Relaxed structures: Fm-3m KF(100) on Pnma Sr3GeO(010)

4 cells of KF(100) on 1 of Sr3GeO(010), with [01-1] along [100]; the film is strained by −4.5% and −4.6% in the plane and +1.7% along its normal. The learned potential PET-MAD placed the film on the substrate, for up to three pairs of terminations. DFT then relaxed up to 6 Å on each side of the interface, with the rest of the substrate held and the rest of the film rigid, and the same atoms of each slab alone.

The interface (28 F, 10 Ge, 28 K, 10 O and 30 Sr atoms), relaxed in r2SCAN+rVV10:
106
Lattice="7.1166 0 0 0 7.1282 0 0 0 57.6" pbc="T T F"
O 3.639 3.915 6.895
Sr 5.51 5 7.094
Sr 2.041 5.384 7.136
Sr 3.467 2.792 8.923
Sr 7.018 0.613 9.198
Ge 0.242 3.669 9.249
Ge 3.856 6.902 9.209
Sr 5.536 5.107 11.345
Sr 2.006 5.509 11.331
O 0.027 0.052 11.667
O 3.579 3.509 11.739
Sr 5.129 1.579 12.024
Sr 1.606 1.997 12.029
Ge 3.441 0.027 14.223
Ge 6.999 3.537 14.223
Sr 3.603 3.969 14.223
Sr 0.045 6.723 14.223
Sr 5.167 1.61 16.445
Sr 1.608 1.954 16.445
O 0 0 16.74
O 3.558 3.564 16.74
Sr 5.508 5.174 17.035
Sr 1.95 5.518 17.035
Sr 7.072 0.405 19.257
Sr 3.513 3.159 19.257
Ge 0.117 3.591 19.257
Ge 3.675 7.101 19.257
Sr 5.508 5.174 21.48
Sr 1.95 5.518 21.48
O 0 0 21.774
O 3.558 3.564 21.774
Sr 5.167 1.61 22.069
Sr 1.608 1.954 22.069
Ge 3.441 0.027 24.291
Ge 6.999 3.537 24.291
Sr 3.603 3.969 24.291
Sr 0.045 6.723 24.291
Sr 5.17 1.622 26.463
Sr 1.635 1.983 26.458
O 0.025 0.061 26.841
O 3.584 3.536 26.78
Sr 5.507 5.17 27.136
Sr 1.986 5.504 27.153
Ge 0.215 3.683 29.226
Sr 7.094 0.617 29.269
Ge 3.794 6.95 29.313
Sr 3.537 2.901 29.463
Sr 5.497 5.066 31.366
Sr 2.045 5.303 31.395
O 3.684 3.774 31.691
K 3.867 1.438 33.026
F 5.859 6.029 33.544
F 2.063 6.142 33.659
K 0.338 0.862 34.244
K 3.897 4.427 34.428
F 5.682 2.636 34.492
F 2.162 2.571 34.606
K 0.402 4.323 34.556
F 0.366 0.806 36.991
K 2.188 2.58 37.149
K 5.684 2.593 37.087
F 0.387 4.435 37.125
F 3.933 4.446 37.087
K 2.178 6.229 37.146
K 5.704 6.206 37.195
F 3.952 0.805 37.309
K 0.383 0.847 39.836
K 3.941 0.847 39.836
F 2.162 2.629 39.836
F 5.72 2.629 39.836
K 0.383 4.411 39.836
K 3.941 4.411 39.836
F 2.162 6.193 39.836
F 5.72 6.193 39.836
F 0.383 0.847 42.52
F 3.941 0.847 42.52
K 2.162 2.629 42.52
K 5.72 2.629 42.52
F 0.383 4.411 42.52
F 3.941 4.411 42.52
K 2.162 6.193 42.52
K 5.72 6.193 42.52
K 0.383 0.847 45.203
K 3.941 0.847 45.203
F 2.162 2.629 45.203
F 5.72 2.629 45.203
K 0.383 4.411 45.203
K 3.941 4.411 45.203
F 2.162 6.193 45.203
F 5.72 6.193 45.203
F 0.392 0.855 47.896
F 3.95 0.855 47.896
K 2.171 2.636 47.892
K 5.729 2.636 47.892
F 0.392 4.419 47.896
F 3.95 4.419 47.896
K 2.171 6.2 47.892
K 5.729 6.2 47.892
K 0.384 0.847 50.584
K 3.942 0.847 50.584
F 2.162 2.629 50.562
F 5.721 2.629 50.562
K 0.384 4.411 50.584
K 3.942 4.411 50.584
F 2.162 6.193 50.562
F 5.721 6.193 50.562

The strained slab of Fm-3m KF(100) alone (28 F and 28 K atoms), relaxed in r2SCAN+rVV10:
56
Lattice="7.1166 0 0 0 7.1282 0 0 0 30.24" pbc="T T F"
K 0.413 0.886 7.055
K 3.971 0.886 7.055
F 2.192 2.668 7.078
F 5.75 2.668 7.078
K 0.413 4.45 7.055
K 3.971 4.45 7.055
F 2.192 6.232 7.078
F 5.75 6.232 7.078
F 0.412 0.887 9.747
F 3.97 0.887 9.747
F 0.412 4.451 9.747
F 3.97 4.451 9.747
K 2.192 2.668 9.752
K 5.75 2.668 9.752
K 2.192 6.233 9.752
K 5.75 6.233 9.752
K 0.413 0.886 12.437
K 3.971 0.886 12.437
F 2.192 2.668 12.437
F 5.75 2.668 12.437
K 0.413 4.45 12.437
K 3.971 4.45 12.437
F 2.192 6.232 12.437
F 5.75 6.232 12.437
F 0.413 0.886 15.121
F 3.971 0.886 15.121
K 2.192 2.668 15.121
K 5.75 2.668 15.121
F 0.413 4.45 15.121
F 3.971 4.45 15.121
K 2.192 6.232 15.121
K 5.75 6.232 15.121
K 0.413 0.886 17.805
K 3.971 0.886 17.805
F 2.192 2.668 17.805
F 5.75 2.668 17.805
K 0.413 4.45 17.805
K 3.971 4.45 17.805
F 2.192 6.232 17.805
F 5.75 6.232 17.805
F 0.422 0.894 20.497
F 3.98 0.894 20.497
K 2.2 2.675 20.494
K 5.759 2.675 20.494
F 0.422 4.458 20.497
F 3.98 4.458 20.497
K 2.2 6.239 20.494
K 5.759 6.239 20.494
K 0.413 0.885 23.186
K 3.972 0.885 23.186
F 2.192 2.667 23.164
F 5.751 2.667 23.164
K 0.413 4.449 23.186
K 3.972 4.449 23.186
F 2.192 6.231 23.164
F 5.751 6.231 23.164
